Relaxed crystal structures

Pb2Te3 (C2/c), relaxed in r2SCAN+rVV10:
{"group": "C2/c", "cell": {"a": 10.808, "b": 6.985, "c": 9.543, "beta": 108.25}, "sites": [["Pb", "8f", 0.1198, 0.1954, 0.1221], ["Te", "4e", 0, 0.8537, 0.25], ["Te", "8f", 0.1644, 0.398, 0.4339]]}

NaPb14GdTe24 (P1), relaxed in r2SCAN+rVV10:
{"group": "P1", "cell": {"a": 10.827, "b": 13.817, "c": 9.523, "alpha": 90.25, "beta": 108.51, "gamma": 89.84}, "sites": [["Gd", "1a", 0.1431, 0.0998, 0.122], ["Na", "1a", 0.8843, 0.8992, 0.89], ["Pb", "1a", 0.116, 0.593, 0.1257], ["Pb", "1a", 0.8947, 0.0973, 0.3772], ["Pb", "1a", 0.8687, 0.6145, 0.3785], ["Pb", "1a", 0.881, 0.3965, 0.8786], ["Pb", "1a", 0.116, 0.4093, 0.6161], ["Pb", "1a", 0.1253, 0.9023, 0.633], ["Pb", "1a", 0.6148, 0.3413, 0.1166], ["Pb", "1a", 0.6294, 0.8494, 0.1167], ["Pb", "1a", 0.3908, 0.3572, 0.381], ["Pb", "1a", 0.3912, 0.8465, 0.3802], ["Pb", "1a", 0.3795, 0.1451, 0.8624], ["Pb", "1a", 0.3808, 0.6509, 0.8898], ["Pb", "1a", 0.6106, 0.1509, 0.6129], ["Pb", "1a", 0.6255, 0.6547, 0.6343], ["Te", "1a", -0.011, 0.4285, 0.2591], ["Te", "1a", 0.0117, 0.93, 0.2462], ["Te", "1a", 0.0166, 0.0808, 0.7732], ["Te", "1a", -0.0085, 0.5739, 0.7503], ["Te", "1a", 0.4737, 0.1697, 0.2328], ["Te", "1a", 0.5157, 0.6767, 0.2539], ["Te", "1a", 0.4987, 0.325, 0.7586], ["Te", "1a", 0.4901, 0.8243, 0.7552], ["Te", "1a", 0.157, 0.2166, 0.4068], ["Te", "1a", 0.1656, 0.7065, 0.4294], ["Te", "1a", 0.8397, 0.1875, 0.0636], ["Te", "1a", 0.8362, 0.7004, 0.0574], ["Te", "1a", 0.8331, 0.2988, 0.5662], ["Te", "1a", 0.8389, 0.8119, 0.5742], ["Te", "1a", 0.1617, 0.2868, 0.9275], ["Te", "1a", 0.162, 0.7907, 0.934], ["Te", "1a", 0.6676, 0.4525, 0.4338], ["Te", "1a", 0.6684, 0.9588, 0.4285], ["Te", "1a", 0.3304, 0.4431, 0.0659], ["Te", "1a", 0.3305, 0.9431, 0.0669], ["Te", "1a", 0.323, 0.0591, 0.5318], ["Te", "1a", 0.3342, 0.5546, 0.5648], ["Te", "1a", 0.6664, 0.0409, 0.9156], ["Te", "1a", 0.6672, 0.5452, 0.936]]}

NaPb14GdTe24 (P1), relaxed in r2SCANh:
{"group": "P1", "cell": {"a": 10.864, "b": 14.065, "c": 9.59, "alpha": 90.28, "beta": 108, "gamma": 90.31}, "sites": [["Gd", "1a", 0.1429, 0.0992, 0.117], ["Na", "1a", 0.8772, 0.9008, 0.8855], ["Pb", "1a", 0.1175, 0.5948, 0.1332], ["Pb", "1a", 0.8933, 0.0936, 0.3662], ["Pb", "1a", 0.8758, 0.6066, 0.384], ["Pb", "1a", 0.8877, 0.4005, 0.8707], ["Pb", "1a", 0.1198, 0.4082, 0.6087], ["Pb", "1a", 0.1135, 0.9067, 0.6353], ["Pb", "1a", 0.6075, 0.3402, 0.1089], ["Pb", "1a", 0.6387, 0.8443, 0.1145], ["Pb", "1a", 0.3897, 0.3519, 0.3769], ["Pb", "1a", 0.3968, 0.8446, 0.3724], ["Pb", "1a", 0.3771, 0.1465, 0.8626], ["Pb", "1a", 0.3746, 0.6541, 0.8885], ["Pb", "1a", 0.6104, 0.1525, 0.6159], ["Pb", "1a", 0.6172, 0.6557, 0.6361], ["Te", "1a", -0.0067, 0.4336, 0.2614], ["Te", "1a", 0.008, 0.9335, 0.2364], ["Te", "1a", 0.0194, 0.0796, 0.7766], ["Te", "1a", 0.0021, 0.5689, 0.7444], ["Te", "1a", 0.4728, 0.1724, 0.2297], ["Te", "1a", 0.5108, 0.6805, 0.2373], ["Te", "1a", 0.4964, 0.3199, 0.7589], ["Te", "1a", 0.4955, 0.8192, 0.7661], ["Te", "1a", 0.161, 0.2033, 0.4125], ["Te", "1a", 0.1653, 0.7046, 0.4304], ["Te", "1a", 0.8396, 0.1898, 0.0634], ["Te", "1a", 0.8381, 0.6945, 0.0573], ["Te", "1a", 0.8349, 0.3027, 0.564], ["Te", "1a", 0.8353, 0.8136, 0.5694], ["Te", "1a", 0.1631, 0.2905, 0.9298], ["Te", "1a", 0.163, 0.7966, 0.9323], ["Te", "1a", 0.6661, 0.4473, 0.4346], ["Te", "1a", 0.6669, 0.9559, 0.4314], ["Te", "1a", 0.3303, 0.4401, 0.0699], ["Te", "1a", 0.3306, 0.9421, 0.0699], ["Te", "1a", 0.3278, 0.0561, 0.5363], ["Te", "1a", 0.3345, 0.5584, 0.5541], ["Te", "1a", 0.6661, 0.0494, 0.9166], ["Te", "1a", 0.6679, 0.5475, 0.9292]]}

Pb11GdSbTe17 (P1), relaxed in r2SCAN+rVV10:
{"group": "P1", "cell": {"a": 10.604, "b": 11.854, "c": 9.674, "alpha": 100.26, "beta": 112.7, "gamma": 63.4}, "sites": [["Gd", "1a", 0.0908, 0.1386, 0.1332], ["Pb", "1a", 0.4175, 0.4699, 0.1306], ["Pb", "1a", 0.7667, 0.7888, 0.1323], ["Pb", "1a", 0.8482, 0.177, 0.4365], ["Pb", "1a", 0.1832, 0.515, 0.4288], ["Pb", "1a", 0.5227, 0.8422, 0.4316], ["Pb", "1a", 0.9454, 0.8379, 0.8547], ["Pb", "1a", 0.6231, 0.5003, 0.8517], ["Pb", "1a", 0.2669, 0.1856, 0.8421], ["Pb", "1a", 0.1854, 0.8707, 0.6322], ["Pb", "1a", 0.8522, 0.5273, 0.6402], ["Pb", "1a", 0.5231, 0.2013, 0.6304], ["Te", "1a", 0.0327, 0.9181, 0.2067], ["Te", "1a", 0.3536, 0.2376, 0.1992], ["Te", "1a", 0.6965, 0.5745, 0.2055], ["Te", "1a", 0.9494, 0.0819, 0.782], ["Te", "1a", 0.6166, 0.7459, 0.7722], ["Te", "1a", 0.2877, 0.4176, 0.77], ["Te", "1a", -0.0274, 0.3736, 0.3467], ["Te", "1a", 0.3022, 0.7163, 0.3508], ["Te", "1a", 0.635, 1.0438, 0.3471], ["Te", "1a", 0.7335, 0.2317, 0.0788], ["Te", "1a", 0.0553, 0.5689, 0.0717], ["Te", "1a", 0.3787, 0.9125, 0.0769], ["Te", "1a", 0.9477, 0.7581, 0.5049], ["Te", "1a", 0.6067, 0.4212, 0.5001], ["Te", "1a", 0.2783, 0.0909, 0.4912], ["Te", "1a", 0.2976, 0.7196, 0.9192], ["Sb", "1a", 0.9697, 0.3724, 0.9205], ["Te", "1a", 0.6323, 0.0496, 0.9162]]}
